Relaxed surfaces of InTiNb4 (Cm)

Miller indices refer to the conventional cell with roughly a = 9.9 Å, b = 4.7 Å, c = 5.7 Å, beta = 125.3°. A slab's termination, or an adsorbate's site, needn't be the most stable one. Unless it was free, the lattice is the bulk crystal's, which may come from another functional.

A (310) slab (10 In, 40 Nb and 10 Ti atoms), relaxed in r2SCAN with the first 12 atoms held:
60
Lattice="8.5623 0 0 -3.9343 10.9336 0 0 0 24.3415" pbc="T T F"
Nb 0.667 2.185 12.113
Nb 5.983 3.273 12.111
Nb -1.3 7.652 12.113
Nb 4.016 8.739 12.111
Ti 7.024 0.58 12.225
Nb 3.857 1.398 12.195
In 2.861 4.136 12.179
Nb -0.261 4.972 12.23
Ti 5.057 6.047 12.225
Nb 1.889 6.865 12.195
In 0.894 9.603 12.179
Nb -2.228 10.439 12.23
In 3.786 1.402 7.33
In 1.819 6.869 7.33
Ti 5.969 3.409 7.544
Nb -0.302 4.782 7.464
Ti 4.002 8.876 7.544
Nb -2.27 10.248 7.464
Nb 6.757 0.564 7.582
Nb 0.537 2.2 7.615
Nb 4.79 6.031 7.582
Nb -1.43 7.666 7.615
Nb 2.71 4.098 7.681
Nb 0.743 9.565 7.681
Nb 4.387 3.594 9.726
Nb 2.419 9.061 9.726
Ti 2.168 1.902 9.797
Nb 7.581 2.719 9.828
Nb 1.135 4.594 9.765
In -1.941 5.455 9.834
Ti 0.201 7.369 9.797
Nb 5.614 8.185 9.828
Nb -0.833 10.061 9.765
In -3.908 10.922 9.834
Nb 5.41 0.883 9.883
Nb 3.442 6.349 9.883
Nb 5.533 0.876 14.52
Nb 2.28 1.922 14.455
In -0.872 2.838 14.526
Nb 3.566 6.343 14.52
Nb 0.313 7.388 14.455
In -2.84 8.304 14.526
Nb 0.149 0.097 14.56
Nb 4.578 3.672 14.582
Ti 1.316 4.679 14.638
Nb -1.818 5.563 14.56
Nb 2.611 9.139 14.582
Ti -0.651 10.146 14.638
Nb 7.144 0.64 16.698
Nb 3.008 4.213 16.654
Nb 5.176 6.107 16.698
Nb 1.041 9.68 16.654
Nb 0.928 2.26 16.792
Nb -0.254 4.867 16.782
Nb -1.039 7.727 16.792
Nb -2.221 10.333 16.782
Ti 6.066 3.437 16.92
Ti 4.099 8.904 16.92
In 3.889 1.431 16.99
In 1.922 6.898 16.99

A (31-2) slab (10 In, 40 Nb and 10 Ti atoms), relaxed in r2SCAN with the first 12 atoms held:
60
Lattice="5.5418 0 0 2.8595 16.9214 0 0 0 24.4124" pbc="T T F"
Ti 2.585 1.363 12.103
Ti 6.785 9.824 12.103
Nb 5.154 2.728 12.189
Nb 4.597 5.508 12.157
In 1.695 6.949 12.187
Nb 4.334 8.372 12.244
Nb 3.813 11.189 12.189
Nb 3.256 13.969 12.157
In 5.896 15.41 12.187
Nb 2.993 16.832 12.244
Nb 2.149 4.05 12.309
Nb 6.349 12.511 12.309
Ti 5.199 2.846 7.446
In 4.15 8.422 7.371
Ti 3.858 11.307 7.446
In 8.35 16.883 7.371
Nb 2.061 4.372 7.579
Nb 4.673 5.506 7.64
Nb 1.488 6.974 7.629
Nb 6.262 12.832 7.579
Nb 3.331 13.967 7.64
Nb 5.689 15.435 7.629
Nb 2.622 1.494 7.749
Nb 6.823 9.954 7.749
Ti 3.19 6.315 9.744
Ti 7.391 14.776 9.744
Nb 1 2.058 9.794
In 3.622 3.489 9.84
Nb 5.711 7.72 9.83
Nb 5.201 10.519 9.794
In 2.281 11.949 9.84
Nb 4.369 16.18 9.83
Nb 4.043 0.591 9.922
Nb 6.224 4.899 9.883
Nb 2.702 9.051 9.922
Nb 4.883 13.359 9.883
Nb 4.043 0.545 14.51
In 1.108 1.964 14.545
Ti 6.23 4.831 14.515
Nb 2.702 9.006 14.51
In 5.309 10.425 14.545
Ti 4.889 13.292 14.515
Nb 3.719 3.372 14.575
Nb 3.236 6.203 14.561
Nb 2.377 11.832 14.575
Nb 7.437 14.664 14.561
Nb 5.764 7.563 14.665
Nb 4.423 16.023 14.665
Nb 2.135 3.885 16.706
Nb 1.85 6.902 16.728
Nb 6.335 12.346 16.706
Nb 6.05 15.363 16.728
Nb 2.74 1.222 16.843
Ti 4.274 8.417 16.774
Nb 6.941 9.683 16.843
Ti 2.933 16.877 16.774
Nb 5.064 2.599 16.915
Nb 3.723 11.059 16.915
In 4.738 5.488 17.026
In 3.397 13.948 17.026

A (001) slab (6 In, 24 Nb and 6 Ti atoms), relaxed in r2SCAN with the first 12 atoms held:
36
Lattice="4.6153 0 0 0 10.0907 0 0 0 26.79" pbc="T T F"
Ti 2.308 1.567 12.135
Ti 0 6.613 12.135
Nb 0 0.112 12.229
In 0 3.342 12.173
Nb 2.308 5.158 12.229
In 2.308 8.387 12.173
Nb 2.308 3.363 14.448
Nb 0 8.408 14.448
Nb 0 5.008 14.563
Nb 2.308 10.053 14.563
Nb 0 1.658 14.655
Nb 2.308 6.703 14.655
In 2.308 5.006 7.356
In 0 10.051 7.356
Ti 0 3.277 7.514
Ti 2.308 8.323 7.514
Nb 2.308 1.823 7.653
Nb 0 6.868 7.653
Nb 2.308 0.021 9.681
Nb 0 5.067 9.681
Nb 0 1.657 9.803
Nb 2.308 6.702 9.803
Nb 2.308 3.358 9.905
Nb 0 8.404 9.905
In 2.308 1.659 16.903
Ti 2.308 4.955 16.948
In 0 6.704 16.903
Ti 0 10 16.948
Nb 0 3.419 16.982
Nb 2.308 8.464 16.982
Nb 0 1.693 19.137
Nb 2.308 6.738 19.137
Nb 2.308 3.37 19.253
Nb 0 4.968 19.266
Nb 0 8.416 19.253
Nb 2.308 10.014 19.266

A (010) slab (10 In, 40 Nb and 10 Ti atoms), relaxed in r2SCAN:
60
Lattice="10.077 0 0 3.3912 9.5038 0 0 0 24.0106" pbc="T T F"
In 5.048 -0.001 7.191
In 1.705 4.751 7.191
Ti 10.643 1.7 7.329
Nb 6.195 3.042 7.326
Ti 7.3 6.452 7.329
Nb 2.852 7.794 7.326
Nb 7.967 0.729 7.621
Nb 8.747 3.981 7.603
Nb 4.624 5.481 7.621
Nb 5.404 8.733 7.603
Nb 3.502 2.43 7.654
Nb 10.236 7.182 7.654
Ti 5.626 1.65 9.601
Nb 11.171 3.071 9.599
Ti 12.36 6.402 9.601
Nb 7.828 7.823 9.599
In 10.069 0.022 9.72
Nb 2.85 0.798 9.686
Nb 8.387 2.395 9.741
Nb 3.89 3.937 9.738
In 6.726 4.774 9.72
Nb 9.584 5.55 9.686
Nb 5.044 7.147 9.741
Nb 10.624 8.689 9.738
Nb 7.926 0.755 12.005
Ti 10.651 1.803 12.005
Nb 3.364 2.367 12.005
Nb 6.141 2.962 12.005
Nb 8.844 4.007 12.005
In 11.758 4.749 12.005
Nb 4.583 5.507 12.005
Ti 7.308 6.555 12.005
Nb 10.098 7.119 12.005
Nb 2.799 7.714 12.005
Nb 5.501 8.759 12.005
In 8.415 9.501 12.005
In 10.069 0.022 14.29
Nb 2.85 0.798 14.325
Nb 8.387 2.395 14.269
Nb 3.89 3.937 14.272
In 6.726 4.774 14.29
Nb 9.584 5.55 14.325
Nb 5.044 7.147 14.269
Nb 10.624 8.689 14.272
Ti 5.626 1.65 14.41
Nb 11.171 3.071 14.411
Ti 12.36 6.402 14.41
Nb 7.828 7.823 14.411
Nb 7.967 0.729 16.39
Nb 3.502 2.43 16.356
Nb 8.747 3.981 16.408
Nb 4.624 5.481 16.39
Nb 10.236 7.182 16.356
Nb 5.404 8.733 16.408
Ti 10.643 1.7 16.682
Nb 6.195 3.042 16.684
Ti 7.3 6.452 16.682
Nb 2.852 7.794 16.684
In 5.048 -0.001 16.82
In 1.705 4.751 16.82

A (20-1) slab (4 In, 16 Nb and 4 Ti atoms, net moment 0.1 μB), relaxed in r2SCAN with the first 12 atoms held:
24
Lattice="4.6153 0 0 -2.3076 5.0385 0 0 0 33.0356" pbc="T T F"
Nb 0 2.899 12.142
Ti 2.308 0.557 13.074
Nb 2.308 3.383 13.77
Nb 0 1.134 14.413
Nb 0 3.827 15.358
In 2.308 1.692 16.142
Nb 2.308 4.595 16.894
Ti 0 2.253 17.826
Nb 2.308 0.04 18.522
Nb 2.308 2.83 19.165
Nb 0 0.484 20.11
In 0 3.388 20.894
Nb 2.308 0.804 7.716
Ti 2.308 3.67 8.29
Nb 0 1.639 8.941
Nb 0 4.368 9.749
Nb 2.308 2.115 10.489
In 0 0.012 11.392
Nb 2.308 1.223 21.708
Ti 2.308 3.941 22.597
Nb 0 1.735 23.245
Nb 0 4.53 24.002
Nb 2.308 2.1 24.692
In 0 0.047 25.606

A (110) slab (6 In, 24 Nb and 6 Ti atoms), relaxed in r2SCAN with the first 12 atoms held:
36
Lattice="5.5418 0 0 -0.5368 9.9032 0 0 0 25.5446" pbc="T T F"
Nb 0.193 0.13 11.426
In 4.197 2.604 11.417
Nb 2.696 5.082 11.426
In 1.158 7.556 11.417
Nb 2.729 0.421 12.721
Nb 5.232 5.372 12.721
Nb 1.295 2.986 12.788
Nb 3.797 7.938 12.788
Nb 5.177 1.012 14.063
Ti 3.746 3.565 14.128
Nb 2.138 5.964 14.063
Ti 0.707 8.517 14.128
In 0.644 3.909 7.44
In 3.146 8.861 7.44
Nb 2.156 1.374 7.741
Nb 4.658 6.325 7.741
Nb 4.75 1.607 8.552
Nb 1.711 6.559 8.552
Nb 3.28 4.217 8.789
Nb 0.24 9.168 8.789
Nb 1.575 2.209 10.07
Ti 0.15 4.855 10.109
Nb 4.077 7.16 10.07
Ti 2.652 9.807 10.109
In 2.255 1.394 15.422
Nb 0.772 3.892 15.437
In 4.757 6.346 15.422
Nb 3.274 8.843 15.437
Nb 4.891 1.811 16.797
Nb 1.852 6.762 16.797
Nb 3.222 4.211 16.865
Nb 0.183 9.162 16.865
Nb 0.242 4.75 17.814
Nb 2.745 9.702 17.814
Ti 1.792 2.151 18.162
Ti 4.295 7.103 18.162

A (111) slab (8 In, 32 Nb and 8 Ti atoms), relaxed in r2SCAN with the first 20 atoms held:
48
Lattice="8.5623 0 0 -2.8352 9.5038 0 0 0 25.1812" pbc="T T F"
Ti 3.293 1.708 10.539
Ti 6.156 6.46 10.539
Nb 6.537 0.778 11.077
Nb 0.838 5.53 11.077
In 1.097 0.027 11.448
In 3.961 4.779 11.448
Nb 7.083 3.996 11.818
Nb 1.384 8.748 11.818
Nb 1.767 3.052 12.36
Nb 4.63 7.804 12.36
Nb 4.956 2.411 12.822
Nb -0.743 7.163 12.822
Ti -0.439 1.716 13.254
Ti 2.425 6.468 13.254
Nb 2.805 0.785 13.793
Nb 5.669 5.537 13.793
In 5.928 0.035 14.164
In 0.229 4.786 14.164
Nb 3.351 4.003 14.534
Nb -2.348 8.755 14.534
Nb 3.822 2.695 7.767
Nb -1.877 7.447 7.767
Ti 7.412 1.858 7.914
Ti 1.713 6.61 7.914
Nb 1.672 0.778 8.537
Nb 4.535 5.53 8.537
In 4.903 0.102 8.598
In -0.796 4.854 8.598
Nb 2.203 4.045 9.176
Nb 5.067 8.797 9.176
Nb 5.575 3.084 9.608
Nb -0.124 7.835 9.608
Nb 0.108 2.436 10.166
Nb 2.971 7.187 10.166
Nb 6.539 3.066 15.132
Nb 0.84 7.818 15.132
Nb 1.163 2.382 15.406
Nb 4.026 7.134 15.406
Ti 4.267 1.739 16.075
Ti -1.432 6.49 16.075
Nb 7.619 0.778 16.441
Nb 1.92 5.53 16.441
Nb -0.305 3.968 17.009
In 4.924 4.711 17.013
Nb 2.559 8.72 17.009
In -0.775 9.462 17.013
Nb 2.368 3.049 17.543
Nb 5.231 7.8 17.543

A (40-1) slab (10 In, 40 Nb and 10 Ti atoms), relaxed in r2SCAN with the first 22 atoms held:
60
Lattice="4.6153 0 0 0 19.2696 0 0 0 26.6552" pbc="T T F"
In 2.308 7.888 11.104
In 0 17.523 11.104
Nb 2.308 0.497 11.475
Nb 0 10.132 11.475
Nb 0 3.004 11.81
Nb 2.308 12.639 11.81
Nb 2.308 5.278 12.36
Nb 0 14.913 12.36
Ti 0 7.546 12.846
Ti 2.308 17.18 12.846
Nb 0 0.408 13.19
Nb 2.308 10.043 13.19
In 2.308 2.637 13.589
In 0 12.271 13.589
Nb 0 4.88 13.96
Nb 2.308 14.515 13.96
Nb 2.308 7.387 14.295
Nb 0 17.022 14.295
Nb 2.308 0.026 14.845
Nb 0 9.661 14.845
Ti 0 2.294 15.331
Ti 2.308 11.929 15.331
Nb 0 6.46 7.633
Nb 2.308 16.095 7.633
Ti 2.308 8.325 7.975
Ti 0 17.96 7.975
Nb 2.308 1.182 8.388
Nb 0 10.817 8.388
In 0 3.554 8.5
In 2.308 13.189 8.5
Nb 2.308 5.706 8.975
Nb 0 15.341 8.975
Nb 0 8.26 9.421
Nb 2.308 17.895 9.421
Nb 0 0.941 9.853
Nb 2.308 10.576 9.853
Ti 2.308 3.125 10.298
Ti 0 12.76 10.298
Nb 0 5.627 10.681
Nb 2.308 15.262 10.681
Nb 2.308 4.756 15.685
Nb 0 14.391 15.685
In 0 7.02 16.042
In 2.308 16.655 16.042
Nb 2.308 9.303 16.459
Nb 0 18.938 16.459
Nb 2.308 2.115 16.895
Nb 0 11.749 16.895
Nb 0 4.435 17.287
Nb 2.308 14.069 17.287
Ti 2.308 6.783 17.756
Ti 0 16.418 17.756
Nb 0 9.166 18.06
Nb 2.308 18.801 18.06
In 0 1.717 18.61
In 2.308 11.352 18.61
Nb 2.308 4.135 18.718
Nb 0 13.77 18.718
Nb 0 6.42 19.085
Nb 2.308 16.055 19.085

A (20-1) slab (8 In, 32 Nb and 8 Ti atoms, net moment 0.7 μB), relaxed in r2SCAN with the first 26 atoms held:
48
Lattice="5.5418 0 0 -1.6982 8.3922 0 0 0 33.7876" pbc="T T F"
In -0.54 2.786 12.142
In 1.382 6.982 12.142
Nb 2.099 1.577 12.894
Nb 4.021 5.773 12.894
Ti 4.55 0.454 13.826
Ti 0.93 4.65 13.826
Nb 3.5 3.473 14.522
Nb -0.12 7.669 14.522
Nb 0.494 2.312 15.165
Nb 2.416 6.508 15.165
Nb 2.942 1.191 16.11
Nb -0.678 5.387 16.11
In 1.962 4.178 16.894
In -1.658 8.374 16.894
Nb 4.601 2.969 17.646
Nb 0.981 7.165 17.646
Ti 1.511 1.846 18.578
Ti 3.433 6.042 18.578
Nb 4.081 0.669 19.274
Nb 0.461 4.865 19.274
Nb 2.997 3.704 19.917
Nb -0.623 7.9 19.917
Nb -0.097 2.583 20.862
Nb 1.825 6.779 20.862
In 2.543 1.373 21.646
In -1.077 5.57 21.646
In 4.318 5.636 7.392
Nb 4.88 0.175 8.436
Nb 1.426 4.59 8.351
Ti 3.869 3.253 8.999
Ti 0.24 7.536 9.007
Nb 1.001 2.077 9.69
Nb 2.89 6.313 9.802
Nb -0.118 5.116 10.415
Nb 3.478 0.964 10.472
Nb 2.347 3.987 11.288
Nb -1.256 8.203 11.276
Nb 5.173 0.189 22.47
Nb 1.529 4.365 22.454
Ti 4.034 3.213 23.286
Ti 0.407 7.444 23.397
Nb 2.954 6.258 23.962
Nb 1.047 2.063 24.057
Nb 3.781 0.936 24.785
Nb 0.072 4.952 24.771
Nb 2.487 4.045 25.338
Nb -1.253 8.071 25.451
In 1.444 6.966 26.36

A (51-1) slab (12 In, 48 Nb and 12 Ti atoms), relaxed in r2SCAN with the first 28 atoms held:
72
Lattice="8.5623 0 0 3.5289 14.4143 0 0 0 25.1772" pbc="T T F"
Nb 5.115 3.421 10.625
Nb 6.88 10.628 10.625
In 1.993 4.215 10.971
In 3.758 11.422 10.971
Nb 7.433 4.988 11.293
Nb 9.198 12.195 11.293
Ti 4.189 6.005 11.641
Ti 5.954 13.212 11.641
Nb 9.584 6.788 11.88
Nb 11.348 13.995 11.88
Nb 4.63 0.351 12.06
Nb 6.395 7.558 12.06
Nb 1.384 1.379 12.415
Nb 3.148 8.586 12.415
In 6.824 2.173 12.762
In 8.589 9.38 12.762
Nb 3.701 2.946 13.084
Nb 5.466 10.153 13.084
Ti 9.02 3.963 13.431
Ti 10.784 11.171 13.431
Nb 5.852 4.746 13.671
Nb 7.617 11.953 13.671
Nb 2.663 5.516 13.851
Nb 4.427 12.723 13.851
Nb 7.979 6.544 14.206
Nb 9.743 13.752 14.206
In 3.093 0.131 14.553
In 4.857 7.338 14.553
In 7.615 0.924 7.488
In 9.379 8.131 7.488
Nb 4.527 2.022 7.956
Nb 6.291 9.23 7.956
Ti 1.329 2.89 8.146
Ti 3.093 10.097 8.146
Nb 6.697 3.546 8.429
Nb 8.462 10.753 8.429
Nb 3.585 4.348 8.485
Nb 5.35 11.555 8.485
Nb 8.817 5.464 8.931
Nb 10.581 12.671 8.931
In 5.727 6.252 9.067
In 7.492 13.459 9.067
Nb 2.573 6.956 9.529
Nb 4.338 14.163 9.529
Ti 6.091 0.838 9.866
Ti 7.856 8.045 9.866
Nb 2.971 1.615 10.121
Nb 4.736 8.822 10.121
Nb 8.377 2.408 10.255
Nb 10.141 9.615 10.255
Nb 8.519 0.946 14.885
Nb 10.284 8.153 14.885
Ti 5.273 1.904 15.215
Ti 7.037 9.111 15.215
Nb 2.131 2.71 15.428
Nb 3.895 9.917 15.428
Nb 7.485 3.559 15.69
Nb 9.249 10.766 15.69
Nb 4.305 4.499 15.939
Nb 6.07 11.706 15.939
In 9.684 5.35 16.452
In 11.448 12.557 16.452
Nb 6.635 6.177 16.555
Nb 8.399 13.384 16.555
Ti 3.327 7.131 17.012
Ti 5.091 14.338 17.012
Nb 6.985 0.914 17.072
Nb 8.749 8.121 17.072
Nb 3.745 1.317 17.215
Nb 5.509 8.524 17.215
Nb 9.097 2.437 17.479
Nb 10.861 9.645 17.479

A (11-1) slab (6 In, 24 Nb and 6 Ti atoms), relaxed in r2SCAN with the first 12 atoms held:
36
Lattice="5.5418 0 0 1.1614 11.0351 0 0 0 24.9616" pbc="T T F"
Nb 2.115 3.842 11.004
Nb 2.696 9.36 11.004
Nb 4.651 4.986 11.677
Nb 5.232 10.504 11.677
Nb 0.977 0.853 12.163
Nb 1.557 6.37 12.163
In 3.617 2.142 12.806
In 4.197 7.66 12.806
Nb 0.714 3.404 13.464
Nb 1.295 8.922 13.464
Ti 3.165 4.777 13.958
Ti 3.746 10.295 13.958
Nb 3.815 1.884 7.708
Nb 4.396 7.401 7.708
Nb 1.103 2.662 8.137
Nb 1.683 8.18 8.137
Nb 3.435 4.196 8.668
Nb 4.015 9.713 8.668
In 0.613 5.449 9.05
In 1.194 10.967 9.05
Nb 2.6 1.275 9.891
Nb 3.181 6.792 9.891
Ti 5.171 2.573 10.277
Ti 5.752 8.091 10.277
Nb 5.15 0.468 14.593
Nb 5.731 5.985 14.593
Nb 2.062 1.688 15.312
Nb 2.642 7.206 15.312
Nb 4.588 3.025 15.703
Nb 5.169 8.543 15.703
In 1.675 4.32 16.566
In 2.255 9.838 16.566
Nb 3.802 0.157 16.798
Nb 4.383 5.674 16.798
Ti 0.595 1.59 17.435
Ti 1.175 7.108 17.435

A (51-2) slab (12 In, 48 Nb and 12 Ti atoms), relaxed in r2SCAN with the first 28 atoms held:
72
Lattice="5.5418 0 0 1.6086 21.7543 0 0 0 25.6675" pbc="T T F"
Nb 5.456 8.004 10.945
Nb 6.26 18.881 10.945
Nb 5.138 2.576 11.056
Nb 5.943 13.453 11.056
Nb 0.998 4.993 11.692
In 1.382 10.437 11.685
Nb 1.802 15.87 11.692
In 2.186 21.315 11.685
Nb 2.362 7.408 12.285
Nb 3.166 18.285 12.285
Ti 2.048 1.973 12.385
Ti 2.852 12.85 12.385
Nb 3.534 4.229 12.778
Nb 4.338 15.106 12.778
Nb 4.021 9.679 12.889
Nb 4.825 20.556 12.889
Nb 4.618 1.219 13.525
In 5.002 6.663 13.518
Nb 5.422 12.096 13.525
In 5.806 17.54 13.518
Nb 0.44 3.634 14.118
Nb 1.244 14.511 14.118
Ti 0.93 9.076 14.218
Ti 1.735 19.953 14.218
Nb 1.612 0.455 14.611
Nb 2.416 11.332 14.611
Nb 2.099 5.904 14.723
Nb 2.903 16.781 14.723
Nb 3.228 10.052 7.747
Nb 4.033 20.929 7.747
In 4.391 6.987 8.033
In 5.195 17.864 8.033
Nb 4.05 1.261 8.148
Nb 4.855 12.138 8.148
Ti 5.866 9.502 8.68
Ti 6.671 20.379 8.68
Nb 5.394 4.084 8.86
Nb 6.198 14.961 8.86
Nb 0.986 1.016 9.155
Nb 1.791 11.893 9.155
Nb 1.429 6.306 9.29
Nb 2.233 17.184 9.29
In 2.58 3.378 9.708
In 3.385 14.255 9.708
Nb 2.881 8.695 9.894
Nb 3.685 19.572 9.894
Nb 3.496 0.235 10.451
Nb 4.301 11.112 10.451
Ti 3.964 5.743 10.597
Ti 4.768 16.62 10.597
In 3.072 2.894 15.319
In 3.877 13.771 15.319
Nb 3.509 8.299 15.354
Nb 4.313 19.176 15.354
Nb 4.83 10.752 15.93
Nb 5.634 21.63 15.93
Ti 4.586 5.235 16.026
Ti 5.39 16.112 16.026
Nb 0.167 2.124 16.505
Nb 0.572 7.565 16.515
Nb 0.971 13.001 16.505
Nb 1.377 18.442 16.515
Nb 1.576 4.564 17.125
Nb 2.381 15.441 17.125
In 1.951 10.033 17.204
In 2.756 20.911 17.204
Nb 2.962 6.902 17.459
Nb 3.767 17.779 17.459
Ti 2.729 1.623 17.863
Ti 3.533 12.5 17.863
Nb 4.106 3.742 18.027
Nb 4.911 14.619 18.027

A (51-1) slab (12 In, 48 Nb and 12 Ti atoms), relaxed in r2SCAN with the first 28 atoms held:
72
Lattice="8.5623 0 0 3.5289 14.4143 0 0 0 25.2018" pbc="T T F"
In 2.861 3.134 10.649
In 4.626 10.341 10.649
Nb 8.301 3.907 10.971
Nb 10.066 11.114 10.971
Ti 5.057 4.924 11.319
Ti 6.822 12.131 11.319
Nb 1.889 5.707 11.558
Nb 3.654 12.914 11.558
Nb 7.263 6.477 11.738
Nb 9.027 13.684 11.738
Nb 2.252 0.298 12.093
Nb 4.016 7.505 12.093
In 7.692 1.092 12.44
In 9.457 8.299 12.44
Nb 4.57 1.865 12.762
Nb 6.334 9.072 12.762
Ti 1.326 2.882 13.109
Ti 3.09 10.089 13.109
Nb 6.72 3.665 13.349
Nb 8.485 10.872 13.349
Nb 3.531 4.435 13.529
Nb 5.295 11.642 13.529
Nb 8.847 5.463 13.884
Nb 10.612 12.67 13.884
In 5.725 6.257 14.231
In 7.489 13.464 14.231
Nb 2.602 7.03 14.553
Nb 4.367 14.237 14.553
Nb 5.258 0.99 7.656
Nb 7.022 8.197 7.656
Ti 2.227 1.868 7.903
Ti 3.991 9.075 7.903
Nb 7.56 2.434 8.166
Nb 4.448 3.349 8.2
Nb 9.325 9.641 8.166
Nb 6.213 10.556 8.2
Nb 1.076 4.321 8.661
In 6.63 5.187 8.73
Nb 2.841 11.528 8.661
In 8.395 12.394 8.73
Nb 3.395 5.912 9.233
Nb 5.159 13.119 9.233
Ti 8.756 6.984 9.479
Ti 10.521 14.191 9.479
Nb 3.833 0.54 9.808
Nb 5.597 7.747 9.808
Nb 0.676 1.325 9.963
Nb 2.44 8.532 9.963
Nb 5.982 2.333 10.321
Nb 7.746 9.54 10.321
Ti 6.116 0.822 14.947
Ti 7.881 8.029 14.947
Nb 2.965 1.6 15.11
Nb 4.729 8.807 15.11
Nb 8.346 2.453 15.294
Nb 10.111 9.66 15.294
Nb 5.065 3.43 15.614
Nb 6.829 10.637 15.614
In 1.988 4.21 16.108
In 3.752 11.417 16.108
Nb 7.469 5.021 16.258
Nb 9.233 12.228 16.258
Ti 4.195 6.014 16.709
Ti 5.96 13.221 16.709
Nb 9.647 6.924 16.82
Nb 11.412 14.131 16.82
Nb 4.552 0.282 16.958
Nb 6.317 7.489 16.958
Nb 1.219 1.314 17.182
Nb 2.983 8.521 17.182
In 6.759 2.291 17.689
In 8.524 9.498 17.689

A (11-2) slab (10 In, 40 Nb and 10 Ti atoms), relaxed in r2SCAN with the first 24 atoms held:
60
Lattice="8.5623 0 0 -1.7361 10.9594 0 0 0 26.5689" pbc="T T F"
Nb 4.219 2.218 11.162
Ti -0.439 5.076 11.185
Nb 3.351 7.697 11.162
Ti -1.307 10.556 11.185
Nb 7.465 1.666 12.1
Nb 2.805 4.535 12.113
Nb 6.597 7.146 12.1
Nb 1.937 10.015 12.113
Nb 2.092 1.338 12.82
In 5.928 4.067 12.808
Nb 1.224 6.818 12.82
In 5.06 9.546 12.808
Ti 5.26 0.949 13.54
Nb 0.487 3.57 13.518
Ti 4.392 6.429 13.54
Nb -0.381 9.05 13.518
Nb -0.058 0.408 14.469
Nb 3.734 3.019 14.455
Nb -0.927 5.887 14.469
Nb 2.866 8.499 14.455
Nb 6.923 2.691 15.175
In 2.196 5.419 15.163
Nb 6.055 8.17 15.175
In 1.328 10.899 15.163
Nb 5.683 4.312 7.631
Nb 4.815 9.792 7.631
In 4.962 1.338 7.961
In 4.094 6.818 7.961
Nb -0.051 4.34 8.328
Nb -0.919 9.82 8.328
Ti 3.423 3.711 8.821
Ti 2.555 9.191 8.821
Nb 7.881 0.861 8.919
Nb 7.013 6.34 8.919
Nb 2.679 0.327 9.692
Nb 1.811 5.807 9.692
Nb 6.537 3.22 9.812
Nb 5.669 8.7 9.812
In 1.123 2.75 10.444
In 0.255 8.229 10.444
Nb 4.921 5.454 10.473
Nb 4.053 10.933 10.473
Ti 1.524 2.296 15.932
Nb 5.353 4.94 15.898
Ti 0.656 7.776 15.932
Nb 4.485 10.42 15.898
Nb 4.832 1.783 16.785
Nb -0.063 4.471 16.781
Nb 3.964 7.263 16.785
Nb -0.931 9.95 16.781
Nb 3.3 3.999 17.421
Nb 2.432 9.479 17.421
In 7.85 1.334 17.685
In 6.982 6.814 17.685
Nb 2.526 0.867 18.051
Nb 1.658 6.347 18.051
Ti 6.252 3.88 18.198
Ti 5.384 9.359 18.198
Nb 1.231 3.305 18.679
Nb 0.363 8.785 18.679

A (001) slab (6 In, 24 Nb and 6 Ti atoms), relaxed in r2SCAN with the first 12 atoms held:
36
Lattice="4.6153 0 0 0 10.0907 0 0 0 26.798" pbc="T T F"
Nb 2.308 0.011 12.135
Nb 0 5.056 12.135
Nb 0 1.655 12.251
Nb 2.308 3.351 12.342
Nb 2.308 6.701 12.251
Nb 0 8.397 12.342
Ti 2.308 1.567 14.569
In 0 3.342 14.607
Ti 0 6.613 14.569
In 2.308 8.387 14.607
Nb 0 0.112 14.663
Nb 2.308 5.158 14.663
Nb 2.308 3.299 7.544
Nb 0 8.344 7.544
Nb 0 1.707 7.559
Nb 2.308 6.752 7.559
Nb 2.308 0.032 7.654
Nb 0 5.077 7.654
Nb 2.308 1.767 9.84
Ti 0 3.305 9.819
Nb 0 6.813 9.84
Ti 2.308 8.35 9.819
In 2.308 4.998 9.894
In 0 10.043 9.894
Nb 2.308 3.37 16.881
Nb 0 8.416 16.881
Nb 0 5.027 16.988
Nb 2.308 10.072 16.988
Nb 0 1.672 17.115
Nb 2.308 6.718 17.115
Nb 0 3.479 19.209
Ti 2.308 4.947 19.208
Nb 2.308 8.524 19.209
Ti 0 9.992 19.208
In 2.308 1.691 19.42
In 0 6.737 19.42

A (42-3) slab (8 In, 32 Nb and 8 Ti atoms, net moment 2.5 μB), relaxed in r2SCAN with the first 18 atoms held:
48
Lattice="5.5418 0 0 -0.7605 13.6545 0 0 0 26.1428" pbc="T T F"
In 4.197 8.341 11.038
Nb 1.295 9.732 11.339
Ti 3.746 11.187 11.451
Nb 0.774 12.517 11.771
Nb 4.071 0.144 12.118
Nb 0.977 1.607 12.219
In 3.617 3.02 12.498
Nb 0.714 4.412 12.799
Ti 3.165 5.866 12.912
Nb 0.193 7.196 13.231
Nb 2.729 8.477 13.578
Nb -0.364 9.94 13.68
In 2.276 11.354 13.958
Nb -0.627 12.745 14.26
Ti 2.585 0.546 14.372
Nb 5.154 1.875 14.691
Nb 2.149 3.157 15.038
Nb 4.597 4.619 15.14
Nb 3.759 1.458 7.654
Nb 1.061 2.35 7.895
Nb 3.404 3.904 8.013
In 0.537 5.274 8.012
Ti 0.245 8.116 8.578
Nb 3.198 6.725 8.664
Nb 2.649 9.606 8.96
Nb -0.3 10.67 9.22
Nb 2.057 12.187 9.409
In 4.776 13.578 9.455
Nb 2.572 1.417 9.935
Ti 5.142 2.771 9.951
Nb 2.057 4.209 10.344
Nb 4.612 5.468 10.65
Nb 1.571 6.951 10.772
In 1.674 6.017 15.415
Nb 4.292 7.401 15.677
Ti 1.271 8.879 15.889
Nb 3.833 10.217 16.104
Nb 0.731 11.578 16.494
Nb 3.248 12.982 16.547
In 1.115 0.767 17.044
Nb 3.799 2.209 17.041
Ti 0.669 3.694 17.288
Nb 3.32 4.894 17.547
Nb 0.081 6.279 17.849
Nb 2.702 7.578 17.861
Nb 2.425 10.422 18.259
In -0.266 9.118 18.452
Ti 4.75 12.035 18.562
